Relaxed structures from a DFT study of Al on Sn's site in SnO2 (P42/mnm)

They can include metastable forms, forms that only their symmetry keeps from distorting, and reference structures, such as a clean host or a free molecule. Many lattices were held, and may come from another functional. Learned potentials proposed many of the starting structures, and made any amorphous part.

A supercell with the defect (1 Al, 80 O and 39 Sn atoms, net moment 1 μB), relaxed in HSE06:
120
Lattice="9.5191 -4.7596 -6.4013 -4.7596 -9.5191 6.4013 -9.5191 4.7596 -6.4013" pbc="T T T"
O 0.884 -0.889 -11.325
O 1.444 -3.273 -9.608
O -1.458 -1.454 -9.609
O -3.282 1.448 -9.609
O -3.831 -5.71 -7.982
O -0.939 -3.848 -8
O 3.82 -3.828 -8.005
Sn -2.388 -2.366 -8.007
Sn 2.372 -2.359 -8.006
O -3.849 -0.911 -7.998
O 0.917 -0.908 -8.028
O -5.694 0.948 -8.007
O -3.386 -8.155 -6.401
O -1.478 -6.248 -6.401
O 3.294 -6.212 -6.401
Sn -4.765 -4.743 -6.401
Sn 0 -4.747 -6.401
Sn 4.75 -4.747 -6.401
O -3.301 -3.299 -6.401
O 1.445 -3.282 -6.401
O 6.193 -3.285 -6.401
O -6.216 -1.457 -6.401
O -1.459 -1.459 -6.401
Sn -4.78 0.029 -6.401
Sn -0.002 -0.005 -6.401
O -8.045 1.437 -6.401
O -3.292 1.461 -6.401
O -5.645 -8.636 -4.923
O -0.937 -8.605 -4.817
O 3.836 -8.604 -4.8
Sn -7.096 -7.18 -4.815
Sn -2.337 -7.111 -4.753
Sn 2.382 -7.137 -4.8
Sn 7.146 -7.118 -4.814
O -3.831 -5.71 -4.821
O 0.909 -5.681 -4.803
O 5.667 -5.674 -4.8
O -5.668 -3.834 -4.791
O -0.939 -3.848 -4.802
O 3.82 -3.828 -4.798
Sn -7.138 -2.376 -4.799
Sn -2.387 -2.366 -4.795
Sn 2.372 -2.359 -4.796
O -8.596 -0.92 -4.8
O -3.849 -0.911 -4.804
O 0.917 -0.908 -4.774
O -5.694 0.947 -4.795
Sn -7.176 2.424 -4.817
Sn -4.754 -9.516 -3.281
O -1.474 -10.955 -3.212
Sn 0.011 -9.532 -3.194
Sn 4.769 -9.524 -3.204
O -3.286 -8.058 -3.21
O 1.454 -8.059 -3.203
O 6.223 -8.063 -3.205
O -6.189 -6.238 -3.212
O -1.44 -6.208 -3.174
O 3.296 -6.212 -3.202
Sn -9.508 -4.772 -3.207
Sn -4.75 -4.765 -3.197
Sn 0.009 -4.738 -3.193
Sn 4.75 -4.743 -3.198
O -8.065 -3.299 -3.197
O -3.296 -3.303 -3.196
O 1.444 -3.273 -3.194
O -6.223 -1.452 -3.199
O -1.458 -1.454 -3.193
O -10.959 -1.448 -3.227
Sn -9.51 0.021 -3.207
Sn -4.769 0.017 -3.203
O -3.282 1.449 -3.193
Sn 2.423 -11.94 -1.585
O 0.942 -10.46 -1.607
O -5.665 -8.604 -1.627
O -0.907 -8.604 -1.596
O 3.851 -8.594 -1.61
Sn -7.119 -7.152 -1.607
Sn -2.373 -7.154 -1.588
Sn 2.381 -7.136 -1.601
O -8.578 -5.679 -1.608
O -3.828 -5.688 -1.6
O 0.923 -5.68 -1.601
O -10.456 -3.845 -1.583
O -5.683 -3.845 -1.601
O -0.922 -3.833 -1.595
Sn -11.856 -2.351 -1.647
Sn -7.137 -2.377 -1.601
Sn -2.373 -2.358 -1.587
Sn 2.343 -2.336 -1.584
O -8.61 -0.922 -1.598
O -3.852 -0.915 -1.601
O 0.884 -0.888 -1.477
O -1.461 -10.968 0
O 3.301 -10.953 0
Sn 0.03 -9.544 0
O -3.3 -8.07 0
O 1.473 -8.069 0
O -10.949 -6.218 0
O -6.205 -6.224 0
O -1.452 -6.223 0
Sn -9.492 -4.777 0
Sn -4.753 -4.76 0
Sn 0.002 -4.756 0
O -8.063 -3.298 0
O -3.305 -3.297 0
O -1.45 -1.438 0
Al -0.133 -0.133 0
O 0.942 -10.46 1.607
O -5.665 -8.604 1.627
O -0.908 -8.604 1.596
Sn -7.119 -7.152 1.607
Sn -2.373 -7.154 1.589
O -8.578 -5.679 1.608
O -3.828 -5.688 1.601
O -0.922 -3.832 1.596
O -1.474 -10.955 3.213
O -3.286 -8.058 3.211
O -6.189 -6.238 3.212
Sn -4.754 -9.517 3.282
O -5.646 -8.636 4.923
